Relaxed structures from a DFT study of N at the coincidence interface of Ir(111) with β-Si3N4(0001)

They can include metastable forms and reference structures, such as a clean host or a free molecule. Learned potentials proposed many of the starting structures, and made any amorphous part.

A periodic cell (Ir124N97Si72), relaxed in r2SCAN with the first 67 atoms held:
293
Lattice="13.5935 0 0 -6.7967 11.7723 0 -0.6622 -0.2067 22.9038" pbc="T T T"
Ir -0.175 1.789 1.442
Ir 5.171 1.795 1.435
Ir 10.735 1.868 1.389
Ir 0.954 4.197 1.37
Ir -2.969 6.338 1.383
Ir -3.002 11.196 1.44
Ir -0.253 11.193 1.434
Ir 9.219 4.051 1.47
Ir 7.773 6.46 1.53
Ir -0.32 6.565 1.455
Ir 2.485 6.605 1.521
Ir 5.256 11.116 1.526
Ir -1.621 4.132 1.635
Ir 3.691 4.161 1.587
Ir 6.486 4.155 1.584
Ir -4.312 8.729 1.578
Ir 1.13 8.877 1.57
Ir 3.842 8.855 1.643
Ir -5.702 11.151 1.582
Ir 2.544 11.29 1.57
Ir 2.469 1.737 1.694
Ir 7.839 1.787 1.68
Ir 5.148 6.513 1.658
Ir 6.515 8.815 1.656
Ir -1.596 8.893 1.679
Si 2.797 -0.15 20.997
N 4.523 0.003 20.964
N 11.264 1.145 21
N 2.027 1.412 20.97
N 6.979 1.462 20.963
Si 5.244 1.575 20.997
N 0.154 5.288 21.009
N 8.917 5.367 21.014
N -2.249 8.92 20.965
N 1.953 9.21 21.017
N 6.962 9.413 21.047
Si -1.275 10.36 20.984
Si -1.239 2.528 21.108
Si 9.57 3.732 21.108
N 4.636 4.958 21.062
Si -1.589 5.54 21.111
Si 5.614 6.447 21.135
Si 2.742 7.613 21.112
Si 5.185 9.518 21.121
N -2.284 3.933 21.216
N 4.514 7.858 21.194
N 8.872 -0.081 22.366
Si 10.645 0.282 22.378
Si 7.887 1.444 22.43
Si 1.595 2.211 22.436
N 4.719 2.359 22.413
N 2.426 3.825 22.381
Si 4.23 4.003 22.446
Si 1.222 5.179 22.379
Si 8.481 6.345 22.387
N 6.786 6.453 22.375
N 2.162 6.594 22.355
N -4.546 8.063 22.375
Si -2.733 8.147 22.429
Si -5.604 9.538 22.435
Si 1.342 10.043 22.408
N -0.333 10.408 22.403
N 4.593 10.528 22.363
N -4.419 10.777 22.409
N -0.151 2.511 22.5
N 9.013 2.805 22.5
N -2.12 6.487 22.5
Ir 11.982 1.031 3.642
Ir 1.075 5.687 3.625
Ir 9.273 5.684 3.642
Ir 3.862 0.97 3.746
Ir 6.495 0.969 3.746
Ir 5.147 3.34 3.75
Ir -4.328 10.391 3.748
Ir 1.109 10.448 3.732
Ir -1.627 10.462 3.741
Ir 1.077 0.987 3.801
Ir 9.277 1.037 3.809
Ir -0.259 3.348 3.803
Ir 2.432 3.338 3.832
Ir 7.9 3.368 3.789
Ir 10.62 3.364 3.813
Ir -1.611 5.697 3.779
Ir 3.774 5.708 3.781
Ir 6.525 5.683 3.787
Ir -2.97 8.029 3.801
Ir -0.248 8.047 3.769
Ir 7.904 8.025 3.761
Ir 2.439 8.075 3.763
Ir 5.169 8.062 3.82
Ir 3.835 10.45 3.776
Ir 6.556 10.418 3.804
Ir 7.901 0.219 5.944
Ir -4.368 7.266 5.939
Ir -0.288 0.213 6.003
Ir 2.444 0.198 5.99
Ir 5.168 0.201 6.001
Ir 10.633 0.214 5.986
Ir 1.085 2.547 6.011
Ir 3.813 2.547 5.984
Ir -1.626 2.551 5.991
Ir 6.545 2.558 5.973
Ir 9.262 2.587 6.011
Ir -2.994 4.933 5.974
Ir -0.235 4.909 5.956
Ir 2.455 4.927 5.967
Ir 5.151 4.897 5.971
Ir 7.878 4.934 5.986
Ir -1.603 7.256 5.951
Ir 1.126 7.285 5.966
Ir 3.798 7.278 6.007
Ir 6.523 7.266 6.014
Ir -5.703 9.625 5.979
Ir -2.991 9.615 5.963
Ir -0.26 9.628 5.952
Ir 2.462 9.646 5.952
Ir 5.18 9.633 6.024
Ir -3.074 6.475 8.118
Ir -0.195 6.46 8.116
Ir -1.618 8.721 8.128
Ir 1.095 8.844 8.132
Ir 2.482 11.198 8.148
Ir 2.482 1.734 8.235
Ir 5.193 1.771 8.185
Ir 7.909 1.782 8.192
Ir 10.649 1.805 8.228
Ir 1.096 4.13 8.198
Ir 3.8 4.13 8.18
Ir 6.535 4.123 8.186
Ir 9.258 4.148 8.228
Ir -1.602 4.184 8.171
Ir 5.15 6.457 8.18
Ir -4.358 8.819 8.217
Ir 3.781 8.833 8.19
Ir 6.507 8.844 8.219
Ir -2.974 11.142 8.152
Ir -5.722 11.214 8.214
Ir -0.193 11.234 8.159
Ir -0.271 1.758 8.256
Ir 2.41 6.489 8.35
Ir 7.892 6.523 8.26
Ir 5.165 11.174 8.319
N -1.555 8.234 10.076
Ir -1.394 10.297 10.231
Ir 9.297 1.012 10.332
Ir 2.456 3.333 10.335
Ir -1.648 6.19 10.254
Ir 5.034 7.985 10.333
Ir 1.195 10.396 10.317
Ir 3.956 0.849 10.377
Ir 6.71 0.961 10.443
Ir -0.224 3.259 10.414
Ir 5.205 3.266 10.413
Ir 7.962 3.374 10.418
Ir 10.714 3.519 10.393
Ir 6.518 5.676 10.389
Ir -4.412 10.474 10.355
Ir 11.896 0.954 10.485
Ir 1.157 1.056 10.498
Ir 3.789 5.544 10.485
Ir 0.969 5.624 10.511
Ir 9.197 5.849 10.51
Ir 7.736 8.1 10.529
Ir 6.556 10.454 10.497
Ir 2.282 7.989 10.628
Ir 3.794 10.352 10.663
Ir -3.219 8.325 10.993
N 2.113 9.632 11.951
Si 5.176 1.869 12.414
Si 9.375 3.787 12.443
N 6.992 9.301 12.358
Si 5.224 9.529 12.44
N 4.314 0.244 12.478
N 11.551 1.134 12.505
N 1.691 1.261 12.492
N 6.801 1.334 12.509
Si -1.19 2.616 12.493
N -2.393 3.933 12.47
N 0.149 5.414 12.474
N 8.976 5.437 12.53
Si -1.575 5.59 12.461
Si 5.771 6.316 12.472
Si 3.203 6.912 12.49
N 4.759 7.828 12.465
Si -1.411 10.484 12.485
Si -4.213 11.573 12.454
N 4.242 5.413 12.649
N -2.377 9.049 12.65
Si 1.544 10.229 13.645
N 9.074 0.056 13.674
Si 10.856 0.232 13.778
Si 7.956 1.431 13.772
Si 1.453 2.314 13.817
N 2.193 3.926 13.763
Si 1.141 5.349 13.85
N -4.575 7.884 13.846
Si -5.6 9.307 13.818
N -0.237 10.365 13.786
N -0.248 2.638 13.946
N 4.712 2.658 13.886
N 8.955 2.886 13.866
Si 3.903 4.203 13.889
Si 8.376 6.263 13.882
N -2.077 6.449 13.909
N 2.219 6.76 13.897
Si -2.823 8.044 13.928
N 4.756 10.375 13.879
N -4.597 10.715 13.91
N 6.625 6.338 13.951
N 2.004 9.325 15.142
N 4.513 0.03 15.211
N 4.502 7.863 15.247
N 11.318 1.063 15.274
N 1.995 1.462 15.272
N 6.993 1.462 15.262
Si 5.231 1.675 15.263
Si -1.267 2.523 15.329
Si 9.516 3.752 15.299
N -2.318 3.944 15.291
N 4.478 5.018 15.338
N 0.179 5.4 15.314
N 8.828 5.378 15.327
Si -1.586 5.563 15.326
Si 5.55 6.423 15.334
Si 2.724 7.699 15.261
N -2.264 8.906 15.343
N 6.99 9.296 15.276
Si 5.234 9.485 15.299
Si -1.231 10.351 15.264
Si -4.065 11.616 15.288
Si 1.534 10.17 16.641
N 9.044 0.017 16.666
Si 10.808 0.201 16.701
Si 7.993 1.45 16.691
Si 1.513 2.33 16.712
N 4.748 2.521 16.72
N 9.024 2.895 16.742
N 2.236 3.955 16.724
Si 1.194 5.398 16.726
Si 8.318 6.241 16.747
N 2.212 6.859 16.718
N -4.554 7.865 16.739
Si -5.602 9.299 16.718
N -0.232 10.334 16.689
N 4.741 10.35 16.734
N -4.574 10.751 16.72
N -0.257 2.496 16.758
Si 4.001 4.135 16.754
N -2.062 6.426 16.77
N 6.546 6.415 16.766
Si -2.786 8.047 16.754
N 4.514 0.012 18.117
N 11.32 1.049 18.149
N 2.004 1.454 18.145
N 7.009 1.464 18.137
Si 5.235 1.636 18.143
N 2.014 9.301 18.109
Si -1.232 10.35 18.133
Si -4.053 11.602 18.148
Si -1.246 2.497 18.197
Si 9.539 3.749 18.188
N -2.288 3.933 18.217
N 4.525 4.985 18.193
N 0.203 5.4 18.168
N 8.798 5.362 18.177
Si -1.565 5.553 18.201
Si 5.555 6.434 18.209
Si 2.743 7.681 18.168
N 4.508 7.864 18.195
N -2.265 8.899 18.171
N 6.994 9.32 18.164
Si 5.223 9.486 18.185
N 9.05 0.004 19.611
Si 10.814 0.197 19.585
Si 8.011 1.45 19.57
Si 1.519 2.322 19.583
N -0.253 2.484 19.638
N 4.746 2.499 19.583
N 9.039 2.899 19.633
N 2.252 3.946 19.645
Si 4.034 4.121 19.626
Si 1.2 5.382 19.596
Si 8.318 6.232 19.607
N -2.05 6.415 19.643
N 6.559 6.434 19.635
N 2.247 6.811 19.605
N -4.561 7.86 19.64
Si -2.788 8.032 19.589
Si -5.608 9.315 19.606
Si 1.524 10.146 19.568
N -0.234 10.337 19.562
N 4.726 10.348 19.617
N -4.556 10.74 19.579

A slab (Ir125N97Si72), relaxed in r2SCAN with the first 67 atoms held:
294
Lattice="13.5935 0 0 -6.7967 11.7723 0 0 0 34.08" pbc="T T F"
N 4.512 0.007 15.265
N 11.263 1.143 15.309
N 2.021 1.412 15.267
N 6.974 1.462 15.267
Si 5.238 1.579 15.294
N 4.63 4.959 15.343
N 0.153 5.286 15.309
N 8.916 5.365 15.309
N -2.256 8.92 15.267
N 1.944 9.202 15.343
N 6.962 9.406 15.343
Si -1.286 10.365 15.294
Si -4.009 11.622 15.294
Si -1.24 2.526 15.41
Si 9.57 3.73 15.41
Si -1.59 5.539 15.41
Si 5.612 6.444 15.424
Si 2.74 7.608 15.424
Si 5.184 9.514 15.424
N 11.308 3.931 15.517
N 4.512 7.856 15.495
Si 10.638 0.276 16.682
Si 7.883 1.437 16.733
Si 1.588 2.211 16.733
N 4.718 2.366 16.71
N 2.419 3.825 16.675
Si 4.221 4.007 16.731
Si 1.216 5.178 16.682
Si 8.479 6.34 16.682
N 6.784 6.451 16.665
N 2.16 6.59 16.665
N -4.545 8.058 16.675
Si -2.731 8.146 16.733
Si 7.99 9.528 16.731
Si 1.325 10.032 16.731
N -0.345 10.422 16.71
N 4.593 10.525 16.665
N -4.431 10.778 16.71
N 2.068 11.683 16.675
N -0.155 2.509 16.801
N 9.012 2.798 16.801
N -2.118 6.487 16.801
Ir 4.514 1.592 18.641
Ir 10.074 1.666 18.585
Ir 0.295 3.995 18.585
Ir 9.963 6.134 18.585
Ir -3.658 10.989 18.641
Ir -0.913 10.986 18.641
Ir -0.835 1.588 18.661
Ir 8.554 3.848 18.661
Ir 7.115 6.255 18.73
Ir -0.98 6.359 18.661
Ir 1.825 6.401 18.73
Ir 4.596 10.91 18.73
Ir 11.308 3.931 18.84
Ir 3.032 3.961 18.783
Ir 5.827 3.951 18.783
Ir 8.624 8.521 18.783
Ir 0.473 8.669 18.783
Ir 7.236 10.947 18.783
Ir 1.879 11.084 18.783
Ir 1.815 1.53 18.889
Ir 7.179 1.582 18.889
Ir 4.49 6.31 18.857
Ir 3.184 8.647 18.857
Ir 5.862 8.61 18.857
Ir -2.255 8.682 18.889
N 4.512 0.008 6.5
N 11.309 3.932 6.519
N 4.512 7.856 6.518
N 11.292 1.086 6.721
N 6.989 1.412 6.713
N 2.058 1.45 6.713
N 4.492 5.014 6.717
N 0.189 5.34 6.721
N 8.853 5.37 6.721
N -2.307 8.933 6.713
N 2.061 9.294 6.717
N 6.983 9.26 6.717
Si 2.811 0.054 6.941
Si 5.403 1.458 6.941
Si -1.474 10.284 6.941
Si 12.12 2.437 6.957
Si 9.609 3.977 6.957
Si -1.395 5.382 6.957
Si 5.325 6.362 6.956
Si 2.812 7.899 6.956
Si 5.399 9.306 6.956
N 9.045 0.006 8.084
Si 10.8 0.193 8.062
Si 8.006 1.433 8.055
Si 1.531 2.321 8.055
N 4.71 2.466 8.138
N 2.247 3.934 8.084
Si 4.002 4.121 8.057
Si 1.207 5.36 8.062
Si 8.326 6.242 8.062
N 9.041 7.855 8.083
Si -2.798 8.041 8.054
Si 8.002 9.281 8.057
Si 1.533 10.165 8.057
N -0.255 10.379 8.138
N -4.513 10.722 8.138
N -0.256 2.537 8.156
N 9.087 2.873 8.156
N -2.091 6.386 8.156
N 6.541 6.459 8.156
N 2.288 6.798 8.156
N 4.708 10.311 8.156
N 4.512 0.008 9.528
N 11.335 1.014 9.581
N 1.974 1.448 9.57
N 7.029 1.486 9.57
Si 5.263 1.639 9.602
Si -1.248 2.469 9.624
Si 9.524 3.765 9.624
N 11.309 3.932 9.558
N 4.535 4.944 9.578
N 0.229 5.413 9.581
N 8.77 5.368 9.581
Si -1.536 5.561 9.624
Si 5.549 6.394 9.624
Si 2.728 7.689 9.624
N 4.512 7.856 9.557
N -2.263 8.862 9.57
N 1.979 9.293 9.578
N 7.023 9.332 9.578
Si 5.26 9.485 9.624
Si -1.247 10.315 9.602
Si -4.072 11.614 9.602
N 9.046 0.005 11.025
Si 10.809 0.187 11.015
Si 8.009 1.441 11.005
Si 1.522 2.319 11.005
N -0.25 2.49 11.048
N 4.749 2.501 11.019
N 9.043 2.891 11.047
N 2.247 3.936 11.025
Si 4.01 4.12 11.015
Si 1.208 5.371 11.015
Si 8.316 6.237 11.015
N -2.053 6.414 11.047
N 6.546 6.411 11.046
N 2.244 6.816 11.046
N 9.04 7.854 11.025
Si -2.792 8.035 11.005
Si 7.998 9.289 11.015
Si 1.528 10.158 11.015
N -0.244 10.328 11.019
N 4.746 10.34 11.046
N -4.562 10.738 11.019
N 4.512 0.008 12.427
N 2 1.444 12.444
N 7.012 1.465 12.444
N -2.273 8.886 12.444
N 11.325 1.044 12.458
Si 5.239 1.629 12.451
Si -1.246 2.493 12.493
Si 9.543 3.751 12.493
N 11.309 3.932 12.507
N 4.529 4.974 12.464
N 0.208 5.39 12.458
N 8.799 5.361 12.458
Si -1.558 5.551 12.493
Si 5.557 6.423 12.495
Si 2.749 7.667 12.495
N 4.512 7.856 12.5
N 2.008 9.281 12.464
N 6.999 9.311 12.464
Si 5.23 9.477 12.495
Si -1.243 10.34 12.45
Si -4.052 11.598 12.45
Si 10.815 0.194 13.895
Si 8.011 1.446 13.879
Si 1.517 2.318 13.879
N -0.255 2.484 13.935
N 4.743 2.499 13.878
N 9.041 2.897 13.935
N 2.251 3.941 13.936
Si 4.031 4.121 13.905
Si 1.199 5.372 13.895
Si 8.319 6.228 13.895
N -2.046 6.413 13.935
N 6.559 6.425 13.921
N 2.25 6.798 13.921
N 9.033 7.855 13.935
Si -2.789 8.03 13.879
Si 7.987 9.307 13.905
Si 1.518 10.139 13.905
N -0.243 10.334 13.878
N 4.727 10.344 13.921
N -4.558 10.734 13.878
N 2.252 11.771 13.936
Ir 11.319 0.819 20.843
Ir 0.402 5.487 20.843
Ir 8.614 5.475 20.842
Ir 0.422 0.786 20.995
Ir 3.2 0.765 20.951
Ir 5.83 0.761 20.952
Ir 8.603 0.818 21.021
Ir -0.93 3.14 21.005
Ir 1.763 3.139 21.019
Ir 4.486 3.136 20.956
Ir 9.948 3.147 21.003
Ir 7.239 3.155 20.995
Ir -2.278 5.495 21.005
Ir 3.112 5.493 20.97
Ir 5.866 5.465 20.985
Ir -3.621 7.822 21.02
Ir -0.919 7.837 20.997
Ir 4.512 7.849 21.02
Ir 7.252 7.818 20.971
Ir 1.77 7.869 20.986
Ir -4.985 10.185 20.954
Ir 0.444 10.231 20.954
Ir 3.171 10.241 20.971
Ir 5.899 10.216 20.984
Ir -2.285 10.257 20.952
Ir 1.793 -0.001 23.195
Ir 4.514 0.001 23.217
Ir 7.231 0.007 23.18
Ir 11.303 2.349 23.186
Ir 0.425 2.35 23.203
Ir 3.149 2.353 23.18
Ir 5.871 2.362 23.194
Ir 8.593 2.371 23.205
Ir -0.916 4.704 23.185
Ir 1.795 4.719 23.19
Ir 4.5 4.707 23.186
Ir 7.223 4.722 23.197
Ir 9.949 4.719 23.185
Ir -2.279 7.062 23.205
Ir 0.455 7.071 23.197
Ir 3.145 7.074 23.193
Ir 5.871 7.052 23.192
Ir 8.582 7.06 23.187
Ir -3.638 9.421 23.176
Ir -0.919 9.42 23.195
Ir 1.797 9.437 23.184
Ir 4.526 9.425 23.197
Ir 7.245 9.413 23.189
Ir 3.158 11.771 23.189
Ir 5.868 11.761 23.197
Ir 1.794 1.568 25.41
Ir 4.507 1.571 25.387
Ir 7.229 1.577 25.41
Ir 9.954 1.58 25.391
Ir 12.666 1.565 25.392
Ir 0.422 3.936 25.402
Ir 3.143 3.927 25.392
Ir 5.872 3.93 25.398
Ir 8.593 3.934 25.401
Ir 11.317 3.934 25.416
Ir -0.921 6.279 25.361
Ir 1.778 6.282 25.415
Ir 4.513 6.279 25.4
Ir 7.235 6.276 25.401
Ir 9.965 6.279 25.402
Ir -2.275 8.625 25.423
Ir 0.434 8.625 25.412
Ir 3.16 8.64 25.394
Ir 5.875 8.634 25.397
Ir 8.595 8.63 25.388
Ir -3.636 10.986 25.389
Ir -0.922 10.994 25.388
Ir 1.797 11 25.395
Ir 4.514 10.998 25.398
Ir 7.231 10.991 25.394
Ir 0.44 0.776 27.579
Ir 3.159 0.787 27.571
Ir 5.871 0.795 27.573
Ir 8.591 0.796 27.569
Ir 11.305 0.778 27.572
Ir -0.925 3.087 27.568
Ir 1.794 3.133 27.577
Ir 4.524 3.14 27.558
Ir 7.221 3.138 27.577
Ir 9.95 3.139 27.582
Ir 3.159 5.496 27.576
Ir 5.872 5.489 27.572
Ir 8.586 5.499 27.584
Ir 7.225 7.845 27.567
Ir -3.692 7.876 27.567
Ir 1.847 7.878 27.57
Ir 4.523 7.851 27.575
Ir -5.009 10.21 27.557
Ir -2.286 10.212 27.58
Ir 0.443 10.207 27.562
Ir 3.16 10.212 27.565
Ir 5.878 10.209 27.569
Ir -2.345 5.457 27.651
Ir 0.504 5.455 27.651
Ir -0.924 7.927 27.655
N -0.922 6.282 28.681

A slab (Ir125N97Si72), relaxed in r2SCAN with the first 67 atoms held:
294
Lattice="13.5935 0 0 -6.7967 11.7723 0 0 0 34.08" pbc="T T F"
N 4.512 0.007 15.265
N 11.263 1.143 15.309
N 2.021 1.412 15.267
N 6.974 1.462 15.267
Si 5.238 1.579 15.294
N 4.63 4.959 15.343
N 0.153 5.286 15.309
N 8.916 5.365 15.309
N -2.256 8.92 15.267
N 1.944 9.202 15.343
N 6.962 9.406 15.343
Si -1.286 10.365 15.294
Si -4.009 11.622 15.294
Si -1.24 2.526 15.41
Si 9.57 3.73 15.41
Si -1.59 5.539 15.41
Si 5.612 6.444 15.424
Si 2.74 7.608 15.424
Si 5.184 9.514 15.424
N 11.308 3.931 15.517
N 4.512 7.856 15.495
Si 10.638 0.276 16.682
Si 7.883 1.437 16.733
Si 1.588 2.211 16.733
N 4.718 2.366 16.71
N 2.419 3.825 16.675
Si 4.221 4.007 16.731
Si 1.216 5.178 16.682
Si 8.479 6.34 16.682
N 6.784 6.451 16.665
N 2.16 6.59 16.665
N -4.545 8.058 16.675
Si -2.731 8.146 16.733
Si 7.99 9.528 16.731
Si 1.325 10.032 16.731
N -0.345 10.422 16.71
N 4.593 10.525 16.665
N -4.431 10.778 16.71
N 2.068 11.683 16.675
N -0.155 2.509 16.801
N 9.012 2.798 16.801
N -2.118 6.487 16.801
Ir 4.514 1.592 18.641
Ir 10.074 1.666 18.585
Ir 0.295 3.995 18.585
Ir 9.963 6.134 18.585
Ir -3.658 10.989 18.641
Ir -0.913 10.986 18.641
Ir -0.835 1.588 18.661
Ir 8.554 3.848 18.661
Ir 7.115 6.255 18.73
Ir -0.98 6.359 18.661
Ir 1.825 6.401 18.73
Ir 4.596 10.91 18.73
Ir 11.308 3.931 18.84
Ir 3.032 3.961 18.783
Ir 5.827 3.951 18.783
Ir 8.624 8.521 18.783
Ir 0.473 8.669 18.783
Ir 7.236 10.947 18.783
Ir 1.879 11.084 18.783
Ir 1.815 1.53 18.889
Ir 7.179 1.582 18.889
Ir 4.49 6.31 18.857
Ir 3.184 8.647 18.857
Ir 5.862 8.61 18.857
Ir -2.255 8.682 18.889
N 4.512 0.007 6.5
N 11.309 3.931 6.519
N 4.512 7.856 6.519
N 11.292 1.085 6.721
N 2.058 1.45 6.713
N 6.988 1.412 6.713
N 4.492 5.014 6.718
N 0.189 5.34 6.721
N 8.852 5.369 6.721
N -2.307 8.933 6.713
N 2.061 9.293 6.718
N 6.983 9.259 6.718
Si 2.811 0.054 6.941
Si 5.403 1.457 6.941
Si -1.474 10.283 6.941
Si 12.12 2.436 6.957
Si 9.608 3.977 6.957
Si -1.395 5.381 6.957
Si 5.325 6.362 6.956
Si 2.812 7.899 6.956
Si 5.399 9.306 6.956
N 9.045 0.006 8.084
Si 10.8 0.193 8.062
Si 8.006 1.433 8.055
Si 1.53 2.321 8.055
N 4.71 2.466 8.139
N 2.247 3.933 8.084
Si 4.002 4.121 8.058
Si 1.207 5.36 8.062
Si 8.326 6.241 8.062
N 9.041 7.855 8.084
Si -2.798 8.041 8.055
Si 8.001 9.281 8.058
Si 1.533 10.165 8.058
N -0.255 10.379 8.139
N -4.512 10.722 8.139
N -0.256 2.537 8.156
N 9.087 2.872 8.156
N -2.091 6.385 8.156
N 6.541 6.459 8.157
N 2.288 6.797 8.157
N 4.707 10.311 8.157
N 4.512 0.007 9.528
N 11.335 1.014 9.581
N 1.973 1.447 9.571
N 7.028 1.486 9.571
Si 5.262 1.638 9.602
Si -1.248 2.469 9.624
Si 9.523 3.765 9.624
N 11.309 3.932 9.559
N 4.535 4.943 9.578
N 0.229 5.413 9.581
N 8.769 5.368 9.581
Si -1.536 5.561 9.624
Si 5.549 6.394 9.624
Si 2.728 7.689 9.624
N 4.512 7.856 9.558
N -2.263 8.861 9.571
N 1.978 9.292 9.578
N 7.023 9.332 9.578
Si 5.26 9.484 9.624
Si -1.247 10.314 9.602
Si -4.072 11.614 9.602
N 9.046 0.005 11.025
Si 10.808 0.187 11.015
Si 8.008 1.441 11.005
Si 1.522 2.319 11.005
N -0.251 2.49 11.048
N 4.749 2.501 11.02
N 9.043 2.89 11.048
N 2.247 3.935 11.025
Si 4.01 4.12 11.015
Si 1.208 5.37 11.015
Si 8.316 6.237 11.015
N -2.053 6.414 11.048
N 6.546 6.411 11.046
N 2.244 6.816 11.046
N 9.04 7.854 11.025
Si -2.792 8.035 11.005
Si 7.998 9.288 11.015
Si 1.528 10.158 11.015
N -0.244 10.328 11.02
N 4.746 10.34 11.046
N -4.563 10.738 11.02
N 4.512 0.007 12.428
N 2 1.444 12.444
N 7.012 1.465 12.444
N -2.273 8.886 12.444
N 11.325 1.044 12.458
Si 5.238 1.629 12.451
Si -1.246 2.493 12.494
Si 9.543 3.751 12.494
N 11.309 3.932 12.507
N 4.529 4.974 12.464
N 0.208 5.39 12.458
N 8.799 5.361 12.458
Si -1.558 5.551 12.494
Si 5.557 6.423 12.495
Si 2.749 7.667 12.495
N 4.512 7.856 12.5
N 2.008 9.281 12.464
N 6.999 9.311 12.464
Si 5.23 9.477 12.495
Si -1.244 10.34 12.451
Si -4.052 11.598 12.451
Si 10.815 0.194 13.895
Si 8.011 1.446 13.879
Si 1.517 2.318 13.879
N -0.255 2.484 13.935
N 4.743 2.499 13.878
N 9.041 2.897 13.935
N 2.251 3.941 13.936
Si 4.031 4.121 13.905
Si 1.199 5.372 13.895
Si 8.319 6.228 13.895
N -2.046 6.413 13.935
N 6.559 6.425 13.922
N 2.25 6.798 13.922
N 9.033 7.855 13.936
Si -2.789 8.03 13.879
Si 7.987 9.307 13.905
Si 1.518 10.139 13.905
N -0.243 10.334 13.878
N 4.727 10.344 13.921
N -4.558 10.734 13.878
N 2.252 11.771 13.936
Ir 11.318 0.82 20.843
Ir 0.401 5.487 20.839
Ir 8.611 5.474 20.844
Ir -2.287 10.261 20.947
Ir 0.422 0.787 20.994
Ir 3.198 0.766 20.951
Ir 5.828 0.769 20.955
Ir 8.603 0.822 21.024
Ir -0.932 3.138 21.003
Ir 1.761 3.139 21.018
Ir 4.485 3.137 20.955
Ir 9.946 3.148 21.005
Ir 7.237 3.155 20.997
Ir -2.284 5.491 21.008
Ir 3.118 5.49 20.974
Ir 5.867 5.466 20.987
Ir -3.63 7.822 21.022
Ir -0.92 7.838 20.994
Ir 4.519 7.849 21.023
Ir 7.252 7.817 20.972
Ir 1.772 7.87 20.981
Ir -4.985 10.186 20.954
Ir 0.445 10.234 20.954
Ir 3.173 10.243 20.966
Ir 5.9 10.216 20.985
Ir 1.79 0.001 23.194
Ir 4.513 0.003 23.215
Ir 7.229 0.001 23.165
Ir 0.422 2.351 23.201
Ir 3.149 2.355 23.178
Ir 5.871 2.362 23.204
Ir 8.588 2.368 23.213
Ir 11.303 2.353 23.186
Ir -0.918 4.711 23.183
Ir 1.794 4.723 23.188
Ir 4.498 4.711 23.192
Ir 7.223 4.725 23.2
Ir 9.95 4.724 23.193
Ir -2.266 7.065 23.191
Ir 0.448 7.069 23.193
Ir 3.135 7.081 23.18
Ir 5.866 7.052 23.202
Ir 8.585 7.062 23.198
Ir -3.636 9.417 23.177
Ir -0.921 9.42 23.191
Ir 1.795 9.436 23.182
Ir 4.524 9.425 23.192
Ir 7.243 9.414 23.186
Ir 3.157 11.77 23.187
Ir 5.868 11.763 23.194
Ir 1.791 1.57 25.406
Ir 4.51 1.573 25.39
Ir 7.228 1.587 25.424
Ir 9.949 1.581 25.393
Ir 12.665 1.572 25.397
Ir 0.427 3.93 25.386
Ir 3.144 3.93 25.393
Ir 5.876 3.933 25.396
Ir 8.584 3.935 25.401
Ir 11.308 3.931 25.403
Ir -0.919 6.282 25.397
Ir 1.786 6.282 25.398
Ir 4.519 6.277 25.419
Ir 7.236 6.272 25.403
Ir 9.943 6.272 25.41
Ir -2.277 8.638 25.405
Ir 0.435 8.638 25.391
Ir 3.151 8.639 25.395
Ir 5.872 8.635 25.404
Ir 8.599 8.627 25.398
Ir -3.637 10.988 25.386
Ir -0.922 10.997 25.383
Ir 1.796 11 25.39
Ir 4.513 10.997 25.397
Ir 7.23 10.992 25.395
Ir 0.437 0.786 27.572
Ir 3.156 0.778 27.573
Ir 5.873 0.79 27.57
Ir 8.588 0.795 27.569
Ir 11.307 0.777 27.573
Ir 1.778 3.143 27.571
Ir 4.451 3.112 27.557
Ir 10.015 3.112 27.573
Ir -0.917 3.15 27.574
Ir -2.286 5.491 27.576
Ir 0.438 5.491 27.573
Ir 3.152 5.498 27.568
Ir -3.632 7.848 27.569
Ir 4.509 7.85 27.572
Ir -0.912 7.863 27.572
Ir 1.777 7.858 27.568
Ir 7.232 7.915 27.562
Ir -4.998 10.214 27.558
Ir -2.286 10.21 27.573
Ir 0.437 10.189 27.553
Ir 3.158 10.209 27.563
Ir 5.869 10.218 27.572
Ir 7.23 3.041 27.693
Ir 5.779 5.548 27.692
Ir 8.68 5.555 27.694
N 7.229 4.711 28.653
